Relaxed crystal structures

BaFe2O4 (P6322), relaxed in r2SCAN:
{"group": "P6_322", "cell": {"a": 5.369, "c": 8.999}, "sites": [["Ba", "2b", 0, 0, 0.25], ["Fe", "4f", "1/3", "2/3", 0.047], ["O", "2c", "1/3", "2/3", 0.25], ["O", "6g", 0.3291, 0, 0]]}

Ba2Fe2O3S2 (R-3c), relaxed in r2SCAN:
{"group": "R-3c", "cell": {"a": 5.429, "c": 48.525}, "sites": [["Ba", "12c", 0, 0, 0.2064], ["Fe", "12c", 0, 0, 0.0937], ["S", "12c", 0, 0, 0.1403], ["O", "18e", 0.341, 0, 0.25]]}

BaFe2O4 (C2/c), relaxed in r2SCAN:
{"group": "C2/c", "cell": {"a": 9.437, "b": 5.336, "c": 8.733, "beta": 96.87}, "sites": [["Ba", "4a", 0, 0, 0], ["Fe", "8f", 0.6864, 0.8965, 0.3077], ["O", "4e", 0, 0.2892, 0.25], ["O", "8f", 0.1927, 0.7415, 0.3153], ["O", "4d", 0.25, 0.25, 0.5]]}

BaFe2O2S2 (Pmna), relaxed in r2SCAN:
{"group": "Pmna", "cell": {"a": 5.765, "b": 6.066, "c": 7.979}, "sites": [["Ba", "2c", 0.5, 0.5, 0], ["Fe", "4h", 0, 0.1321, 0.1418], ["S", "4h", 0, 0.2401, 0.874], ["O", "4g", 0.25, 0.2512, 0.25]]}

BaFe2O2S2 (Fmmm), relaxed in r2SCAN:
{"group": "Fmmm", "cell": {"a": 6.169, "b": 9.798, "c": 10.025}, "sites": [["Ba", "4b", 0, 0, 0.5], ["Fe", "8h", 0, 0.149, 0], ["S", "8i", 0, 0, 0.1703], ["O", "8e", 0.25, 0.25, 0]]}
